Relaxed structures: I-42d CuGaSe2(110) on I4/mmm Na2HgO2(110)

2 cells of CuGaSe2(110) on 3 of Na2HgO2(110), with [1-1-1] along [1-1-1]; the film is strained by +4.9% and +3.2% in the plane and −2.8% along its normal. The learned potential PET-MAD placed the film on the substrate, for up to three pairs of terminations. DFT then relaxed up to 6 Å on each side of the interface, with the rest of the substrate held and the rest of the film rigid, and the same atoms of each slab alone.

The interface (24 Cu, 24 Ga, 24 Hg, 48 Na, 48 O and 48 Se atoms), relaxed in r2SCAN+rVV10:
216
Lattice="2.3681 6.656 0 -11.8405 6.656 0 0 0 56" pbc="T T F"
Hg -9.465 6.654 7.538
Hg -4.729 6.654 7.538
Hg 0.007 6.654 7.538
O -2.369 1.974 7.6
O -4.735 4.679 7.602
O 0.002 4.679 7.602
O -9.473 8.63 7.6
O -4.737 8.63 7.6
O -7.103 11.335 7.602
Na 0 2.398 7.652
Na -7.102 4.255 7.656
Na -2.365 4.255 7.656
Na -7.104 9.054 7.652
Na -2.368 9.054 7.652
Na -9.47 10.911 7.656
O -0.001 1.984 10.007
Na -2.369 2.349 10.007
Na -4.735 4.306 10.007
Na 0.001 4.306 10.007
O -7.104 4.67 10.011
O -2.367 4.67 10.011
Hg -11.837 6.655 10.004
Hg -7.101 6.655 10.004
Hg -2.365 6.655 10.004
O -7.106 8.64 10.007
O -2.369 8.64 10.007
Na -9.473 9.005 10.007
Na -4.737 9.005 10.007
Na -7.103 10.962 10.007
O -9.472 11.326 10.011
O -2.368 1.995 12.383
Na 0 2.365 12.383
Na -7.104 4.291 12.383
Na -2.368 4.291 12.383
O -4.736 4.661 12.383
O 0 4.661 12.383
Hg -9.472 6.656 12.383
Hg -4.736 6.656 12.383
Hg 0 6.656 12.383
O -9.472 8.651 12.383
O -4.736 8.651 12.383
Na -7.104 9.021 12.383
Na -2.368 9.021 12.383
Na -9.472 10.947 12.383
O -7.104 11.317 12.383
Hg 0 0 14.751
O 0 1.995 14.751
Na -2.368 2.365 14.751
Na -4.736 4.291 14.751
Na 0 4.291 14.751
O -7.104 4.661 14.751
O -2.368 4.661 14.751
Hg -7.104 6.656 14.751
Hg -2.368 6.656 14.751
O -7.104 8.651 14.751
O -2.368 8.651 14.751
Na -9.472 9.021 14.751
Na -4.736 9.021 14.751
Na -7.104 10.947 14.751
O -9.472 11.317 14.751
O -2.368 1.995 17.119
Na 0 2.365 17.119
Na -7.104 4.291 17.119
Na -2.368 4.291 17.119
O -4.736 4.661 17.119
O 0 4.661 17.119
Hg -9.472 6.656 17.119
Hg -4.736 6.656 17.119
Hg 0 6.656 17.119
O -9.472 8.651 17.119
O -4.736 8.651 17.119
Na -7.104 9.021 17.119
Na -2.368 9.021 17.119
Na -9.472 10.947 17.119
O -7.104 11.317 17.119
Hg 0 0 19.487
O 0 1.995 19.487
Na -2.368 2.365 19.487
Na -4.736 4.291 19.487
Na 0 4.291 19.487
O -7.104 4.661 19.487
O -2.368 4.661 19.487
Hg -7.104 6.656 19.487
Hg -2.368 6.656 19.487
O -7.104 8.651 19.487
O -2.368 8.651 19.487
Na -9.472 9.021 19.487
Na -4.736 9.021 19.487
Na -7.104 10.947 19.487
O -9.472 11.317 19.487
O 0.001 4.699 21.748
Na -0.031 2.371 21.789
Na -2.368 4.346 21.811
Na -7.049 9.009 21.793
Na -2.411 9.054 21.792
Na -9.48 10.973 21.812
O -2.533 2.004 21.943
O -4.762 4.677 21.911
Hg -9.402 6.619 21.933
Hg -0.078 6.673 21.875
O -9.336 8.6 21.894
O -7.068 11.287 21.914
Na -7.094 4.329 22.064
Hg -4.723 6.643 22.112
O -4.694 8.618 22.325
O -0.056 2.03 23.994
O -2.257 4.92 23.974
O -9.582 11.385 24.045
Hg -0.069 0.051 24.142
Na 0.003 4.328 24.135
Na -9.76 9.139 24.2
Na -2.225 2.542 24.289
Na -7.281 10.927 24.28
Na -4.598 4.547 24.411
O -7.016 4.647 24.373
Hg -2.091 6.683 24.828
Na -4.354 9.14 24.839
Hg -7.533 6.438 25.014
O -8.137 8.33 25.388
O -1.917 8.618 25.44
Se -7.998 11.388 26.997
Se -1.213 1.322 27.07
Ga -3.522 2.323 27.149
Se -3.403 4.709 27.076
Ga -7.93 8.993 27.118
Se -5.627 8.021 27.181
Cu 1.736 5.658 27.498
Cu -5.45 5.676 27.628
Ga 0.142 2.188 28.921
Se 0.086 4.672 28.921
Se -9.342 8.016 28.896
Se -7.051 4.692 29.032
Cu -2.218 5.534 28.997
Cu -9.358 5.576 28.982
Se -2.23 7.973 29.065
Ga -4.496 8.881 29.129
Se -1.027 1.361 30.919
Cu -3.315 2.213 30.931
Se -3.434 4.667 30.908
Ga 1.325 5.53 30.892
Ga -5.758 5.558 30.934
Cu -8.168 8.878 30.857
Se -8.182 11.334 30.887
Se -5.839 8.033 30.971
Cu 0.182 2.225 32.832
Ga -9.323 5.538 32.826
Ga -2.219 5.538 32.826
Se -9.353 8.024 32.802
Se -2.249 8.024 32.802
Cu -4.554 8.881 32.832
Se -6.983 4.681 32.853
Se 0.121 4.681 32.853
Se -1.063 1.354 34.725
Cu -5.738 5.555 34.748
Cu 1.367 5.555 34.748
Se -5.799 8.01 34.725
Ga -3.403 2.21 34.752
Se -3.433 4.695 34.777
Ga -8.139 8.866 34.752
Se -8.169 11.351 34.777
Se -6.985 4.696 36.647
Se 0.119 4.696 36.647
Ga 0.149 2.21 36.671
Cu -9.29 5.553 36.677
Cu -2.186 5.553 36.677
Se -9.351 8.009 36.698
Se -2.247 8.009 36.698
Ga -4.587 8.866 36.671
Se -1.065 1.367 38.622
Cu -3.37 2.227 38.592
Se -3.431 4.682 38.569
Ga -5.771 5.538 38.597
Ga 1.333 5.538 38.597
Se -5.801 8.023 38.622
Cu -8.106 8.883 38.592
Se -8.167 11.338 38.569
Cu 0.182 2.225 40.521
Se -6.983 4.681 40.542
Se 0.121 4.681 40.542
Ga -9.323 5.538 40.516
Ga -2.219 5.538 40.516
Se -9.353 8.024 40.491
Se -2.249 8.024 40.491
Cu -4.554 8.881 40.521
Se -1.063 1.354 42.414
Ga -3.403 2.21 42.442
Cu -5.738 5.555 42.437
Cu 1.367 5.555 42.437
Se -5.799 8.01 42.414
Ga -8.139 8.866 42.442
Se -3.433 4.695 42.466
Se -8.169 11.351 42.466
Se -6.973 4.688 44.322
Se 0.132 4.688 44.322
Ga 0.133 2.207 44.369
Cu -9.284 5.527 44.426
Cu -2.18 5.526 44.426
Se -9.369 7.995 44.376
Se -2.265 7.995 44.376
Ga -4.603 8.863 44.369
Se -1.104 1.342 46.294
Se -3.44 4.574 46.29
Ga -5.717 5.531 46.266
Ga 1.388 5.531 46.266
Se -5.84 7.998 46.294
Se -8.176 11.23 46.29
Cu -3.512 2.042 46.405
Cu -8.248 8.698 46.405
Cu 0.574 2.365 47.625
Ga -8.997 5.875 47.594
Ga -1.893 5.875 47.594
Cu -4.163 9.021 47.625
Se -6.943 4.704 48.168
Se 0.161 4.704 48.168
Se -9.298 8.016 48.445
Se -2.194 8.016 48.445

The strained slab of I-42d CuGaSe2(110) alone (24 Cu, 24 Ga and 48 Se atoms), relaxed in r2SCAN+rVV10:
96
Lattice="2.3681 6.656 0 -11.8405 6.656 0 0 0 35.84" pbc="T T F"
Se -3.388 4.688 7.112
Se -8.124 11.345 7.111
Se -1.036 1.376 7.388
Se -5.771 8.031 7.388
Cu -5.354 5.691 7.93
Cu 1.75 5.692 7.93
Ga -3.09 2.547 7.962
Ga -7.825 9.204 7.965
Cu -9.442 5.364 9.152
Cu -2.338 5.364 9.152
Ga 0.2 2.199 9.287
Se -7.032 4.668 9.26
Se 0.072 4.668 9.26
Se -9.367 7.897 9.268
Se -2.263 7.898 9.267
Ga -4.536 8.855 9.287
Cu -3.367 2.197 11.126
Cu -8.104 8.853 11.126
Se -1.056 1.359 11.232
Se -3.455 4.665 11.182
Ga -5.792 5.537 11.182
Ga 1.313 5.537 11.182
Se -5.792 8.015 11.232
Se -8.191 11.321 11.182
Cu 0.179 2.225 13.117
Se -6.987 4.682 13.138
Se 0.118 4.682 13.138
Ga -9.326 5.538 13.111
Ga -2.222 5.538 13.111
Se -9.357 8.024 13.086
Se -2.252 8.024 13.086
Cu -4.557 8.881 13.117
Se -1.066 1.354 15.009
Ga -3.407 2.21 15.037
Cu -5.741 5.556 15.032
Cu 1.363 5.556 15.032
Se -5.803 8.01 15.009
Ga -8.143 8.866 15.037
Se -3.436 4.696 15.061
Se -8.173 11.352 15.061
Se -6.989 4.696 16.931
Se 0.116 4.696 16.931
Ga 0.146 2.21 16.956
Cu -9.294 5.553 16.961
Cu -2.189 5.553 16.961
Se -9.355 8.01 16.982
Se -2.25 8.01 16.982
Ga -4.59 8.866 16.956
Se -1.068 1.368 18.906
Cu -3.373 2.228 18.877
Se -3.434 4.682 18.854
Ga -5.775 5.538 18.882
Ga 1.33 5.538 18.882
Se -5.805 8.024 18.906
Cu -8.109 8.884 18.877
Se -8.171 11.338 18.854
Cu 0.179 2.225 20.806
Se -6.987 4.682 20.827
Se 0.118 4.682 20.827
Ga -9.326 5.538 20.8
Ga -2.222 5.538 20.8
Se -9.357 8.024 20.776
Se -2.252 8.024 20.776
Cu -4.557 8.881 20.806
Se -1.066 1.354 22.699
Ga -3.407 2.21 22.727
Cu -5.741 5.556 22.721
Cu 1.363 5.556 22.721
Se -5.803 8.01 22.699
Ga -8.143 8.866 22.727
Se -3.436 4.696 22.751
Se -8.173 11.352 22.751
Se -6.976 4.689 24.606
Se 0.128 4.689 24.606
Ga 0.129 2.208 24.654
Cu -9.288 5.527 24.711
Cu -2.183 5.527 24.711
Se -9.372 7.995 24.66
Se -2.268 7.995 24.66
Ga -4.607 8.864 24.654
Se -1.108 1.342 26.579
Se -3.443 4.574 26.575
Ga -5.72 5.532 26.55
Ga 1.384 5.532 26.55
Se -5.844 7.998 26.579
Se -8.18 11.23 26.575
Cu -3.515 2.043 26.689
Cu -8.251 8.699 26.689
Cu 0.57 2.365 27.91
Ga -9.001 5.875 27.879
Ga -1.896 5.875 27.879
Cu -4.166 9.021 27.91
Se -6.947 4.705 28.453
Se 0.158 4.705 28.453
Se -9.302 8.017 28.73
Se -2.197 8.017 28.73
